Relaxed crystal structures

CsTl(SeH)2 (I4/m), relaxed in r2SCAN+rVV10:
{"group": "I4/m", "cell": {"a": 8.004, "c": 9.514}, "sites": [["Cs", "4d", 0, 0.5, 0.25], ["Tl", "4e", 0, 0, 0.2043], ["H", "8h", 0.2375, 0.4066, 0], ["Se", "8h", 0.2213, 0.7575, 0]]}

Zn2(NH3)Se2 (Pmn21), relaxed in r2SCAN+rVV10:
{"group": "Pmn2_1", "cell": {"a": 4.001, "b": 11.122, "c": 5.487}, "sites": [["Zn", "2a", 0, 0.0968, 0], ["Se", "2a", 0, 0.9132, 0.7569], ["Zn", "2a", 0, 0.7382, 1.0246], ["Se", "2a", 0, 0.2857, 0.7718], ["N", "2a", 0, 0.6064, 0.7572], ["H", "2a", 0, 0.5175, 0.8052], ["H", "4b", 0.2007, 0.6201, 0.6451]]}

NH4InSeS (I212121), relaxed in r2SCAN+rVV10:
{"group": "I2_12_12_1", "cell": {"a": 7.505, "b": 7.304, "c": 9.393}, "sites": [["In", "4c", 0, 0.25, 0.3689], ["N", "4c", 0, 0.25, 0.8477], ["S", "4a", 0.1628, 0, 0.25], ["Se", "4b", 0.25, 0.5741, 0], ["H", "8d", 0.4086, 0.1788, 0.2126], ["H", "8d", 0.4301, 0.3428, 0.0906]]}

NH4InSeS (C2), relaxed in r2SCAN+rVV10:
{"group": "C2", "cell": {"a": 11.601, "b": 7.076, "c": 7.43, "beta": 124.97}, "sites": [["N", "4c", 0.1761, 0, 0.4583], ["H", "4c", 0.1129, 0.9323, 0.3081], ["H", "4c", 0.1269, 0.1212, 0.4607], ["H", "4c", 0.1993, 0.9104, 0.5872], ["H", "4c", 0.2319, 0.5337, 0.5233], ["In", "4c", 0.1335, 0.5245, 0.8863], ["Se", "2a", 0, 0.7289, 0], ["Se", "2b", 0, 0.3639, 0.5], ["S", "4c", 0.2029, 0.2408, 0.1176]]}

NH4InSeS (P212121), relaxed in r2SCAN+rVV10:
{"group": "P2_12_12_1", "cell": {"a": 7.14, "b": 7.382, "c": 9.204}, "sites": [["N", "4a", 0.066, 0.2197, 0.4233], ["H", "4a", 0.0386, 0.2859, 0.5191], ["H", "4a", 0.0559, 0.6759, 0.1262], ["H", "4a", 0.1342, 0.31, 0.356], ["H", "4a", 0.1519, 0.1095, 0.4475], ["In", "4a", 0.0234, 0.7259, 0.6108], ["Se", "4a", 0.1801, 0.4532, 0.7441], ["S", "4a", 0.1869, 0.0956, 0.072]]}

Be2(NH3)Te2 (Cmc21), relaxed in r2SCAN+rVV10:
{"group": "Cmc2_1", "cell": {"a": 4.008, "b": 21.514, "c": 5.542}, "sites": [["Be", "4a", 0, 0.1116, 0], ["Be", "4a", 0, 0.2991, 0.0085], ["N", "4a", 0, 0.0529, 0.2118], ["H", "4a", 0, 0.0081, 0.1511], ["H", "8b", 0.202, 0.0572, 0.3243], ["Te", "4a", 0, 0.2053, 0.2543], ["Te", "4a", 0, 0.3961, 0.2441]]}

KMg2HTe2 (P4/mmm), relaxed in r2SCAN+rVV10:
{"group": "P4/mmm", "cell": {"a": 4.325, "c": 8.136}, "sites": [["K", "1b", 0, 0, 0.5], ["Mg", "2f", 0, 0.5, 0], ["Te", "2h", 0.5, 0.5, 0.2407], ["H", "1a", 0, 0, 0]]}

Be7H4Te5 (P3), relaxed in r2SCAN+rVV10:
{"group": "P3", "cell": {"a": 4.001, "c": 19.906}, "sites": [["Be", "1a", 0, 0, 0], ["Te", "1b", "1/3", "2/3", 0.0382], ["Be", "1b", "1/3", "2/3", 0.1607], ["Te", "1c", "2/3", "1/3", 0.2014], ["Be", "1c", "2/3", "1/3", 0.324], ["Te", "1a", 0, 0, 0.3646], ["Be", "1a", 0, 0, 0.4872], ["Te", "1b", "1/3", "2/3", 0.5278], ["Be", "1b", "1/3", "2/3", 0.6504], ["Te", "1c", "2/3", "1/3", 0.6909], ["Be", "1c", "2/3", "1/3", 0.8131], ["H", "3d", 0.3349, 0.3353, 0.8365], ["Be", "1a", 0, 0, 0.8588], ["H", "1a", 0, 0, 0.9295]]}

Be7H4Te5 (P1), relaxed in r2SCAN+rVV10:
{"group": "P1", "cell": {"a": 3.99, "b": 4.001, "c": 19.622, "alpha": 90.58, "beta": 89.92, "gamma": 119.9}, "sites": [["Be", "1a", 0, 0, 0], ["Te", "1a", 0.3315, 0.6679, 0.0392], ["Be", "1a", 0.329, 0.6753, 0.1635], ["Te", "1a", 0.663, 0.3438, 0.2048], ["Be", "1a", 0.6661, 0.3513, 0.3292], ["Te", "1a", 0.0001, 0.0198, 0.3704], ["Be", "1a", 0.0032, 0.0272, 0.4948], ["Te", "1a", 0.3373, 0.6956, 0.536], ["Be", "1a", 0.3334, 0.7059, 0.6604], ["Te", "1a", 0.667, 0.3735, 0.7017], ["Be", "1a", 0.7947, 0.356, 0.8227], ["H", "1a", 0.5107, 0.3212, 0.8705], ["H", "1a", 0.8762, 0.0491, 0.8186], ["H", "1a", 0.1441, 0.6814, 0.846], ["Be", "1a", 0.1236, 0.0134, 0.8663], ["H", "1a", 0.9397, 0.9824, 0.9292]]}

Be7H4Te5 (P1), relaxed in r2SCANh:
{"group": "P1", "cell": {"a": 3.992, "b": 4, "c": 19.935, "alpha": 84.79, "beta": 95.67, "gamma": 119.93}, "sites": [["Be", "1a", 0, 0, 0], ["Te", "1a", 0.3449, 0.655, 0.0393], ["Be", "1a", 0.3849, 0.6216, 0.1631], ["Te", "1a", 0.0667, 0.9439, 0.2048], ["Be", "1a", 0.1106, 0.9094, 0.3288], ["Te", "1a", 0.4585, 0.5641, 0.3703], ["Be", "1a", 0.5034, 0.5303, 0.4943], ["Te", "1a", 0.1849, 0.8527, 0.5358], ["Be", "1a", 0.2233, 0.8206, 0.6599], ["Te", "1a", 0.5707, 0.4746, 0.7012], ["Be", "1a", 0.7255, 0.4169, 0.8216], ["H", "1a", 0.4536, 0.369, 0.8675], ["H", "1a", 0.7993, 0.1064, 0.82], ["H", "1a", 0.0802, 0.734, 0.845], ["Be", "1a", 0.0686, 0.0582, 0.8658], ["H", "1a", 0.9225, 0.0076, 0.9298]]}

Zn4Be3H4Te5 (P1), relaxed in r2SCANh:
{"group": "P1", "cell": {"a": 4.232, "b": 4.249, "c": 20.976, "alpha": 84.75, "beta": 95.61, "gamma": 119.91}, "sites": [["Be", "1a", 0, 0, 0], ["Te", "1a", 0.3404, 0.6564, 0.0323], ["Zn", "1a", 0.3771, 0.6212, 0.1593], ["Te", "1a", 0.0602, 0.9431, 0.2045], ["Zn", "1a", 0.1032, 0.9063, 0.3311], ["Te", "1a", 0.4511, 0.559, 0.376], ["Zn", "1a", 0.4978, 0.5241, 0.5026], ["Te", "1a", 0.1805, 0.8461, 0.5474], ["Zn", "1a", 0.2129, 0.8139, 0.674], ["Te", "1a", 0.5617, 0.4655, 0.7189], ["Be", "1a", 0.7243, 0.4133, 0.8325], ["H", "1a", 0.448, 0.3333, 0.8758], ["H", "1a", 0.8295, 0.1421, 0.8303], ["H", "1a", 0.0479, 0.7352, 0.8527], ["Be", "1a", 0.0693, 0.0597, 0.8722], ["H", "1a", 0.9293, 0.0072, 0.9333]]}

Zn4Be3H4Te5 (P1), relaxed in r2SCAN+rVV10:
{"group": "P1", "cell": {"a": 4.205, "b": 4.226, "c": 20.853, "alpha": 84.77, "beta": 95.6, "gamma": 119.87}, "sites": [["Be", "1a", 0, 0, 0], ["Te", "1a", 0.3402, 0.6561, 0.0327], ["Zn", "1a", 0.3774, 0.622, 0.1599], ["Te", "1a", 0.061, 0.9443, 0.2054], ["Zn", "1a", 0.1045, 0.9074, 0.3322], ["Te", "1a", 0.4525, 0.5598, 0.3773], ["Zn", "1a", 0.4989, 0.5258, 0.5041], ["Te", "1a", 0.1818, 0.8483, 0.5492], ["Zn", "1a", 0.2112, 0.8175, 0.6759], ["Te", "1a", 0.5599, 0.4685, 0.7211], ["Be", "1a", 0.7375, 0.4136, 0.8346], ["H", "1a", 0.4651, 0.3319, 0.8796], ["H", "1a", 0.8473, 0.1454, 0.8294], ["H", "1a", 0.0664, 0.736, 0.8543], ["Be", "1a", 0.0822, 0.061, 0.8734], ["H", "1a", 0.923, 0.0057, 0.933]]}

Zn4Be3H4Te5 (P-4), relaxed in r2SCAN+rVV10:
{"group": "P-4", "cell": {"a": 4.251, "c": 18.241}, "sites": [["Be", "1a", 0, 0, 0], ["Be", "2g", 0, 0.5, 0.9099], ["H", "4h", 0.2508, 0.0865, 0.0445], ["Te", "2f", 0.5, 0.5, 0.1618], ["Zn", "2g", 0, 0.5, 0.2469], ["Te", "2e", 0, 0, 0.3312], ["Zn", "2g", 0, 0.5, 0.5844], ["Te", "1d", 0.5, 0.5, 0.5]]}

Zn4Be3H4Te5 (C2), relaxed in r2SCAN+rVV10:
{"group": "C2", "cell": {"a": 5.944, "b": 5.978, "c": 17.777, "beta": 90.26}, "sites": [["Be", "2a", 0, 0, 0], ["H", "4c", 0.1983, 0.1364, 0.0087], ["H", "4c", 0.9607, 0.8717, 0.0665], ["Be", "4c", 0.2806, 0.2161, 0.0792], ["Te", "4c", 0.991, 0.4247, 0.15], ["Zn", "4c", 0.7416, 0.173, 0.2381], ["Te", "4c", 0.9981, 0.9284, 0.3253], ["Zn", "4c", 0.2495, 0.1785, 0.4126], ["Te", "2b", 0, 0.4279, 0.5]]}
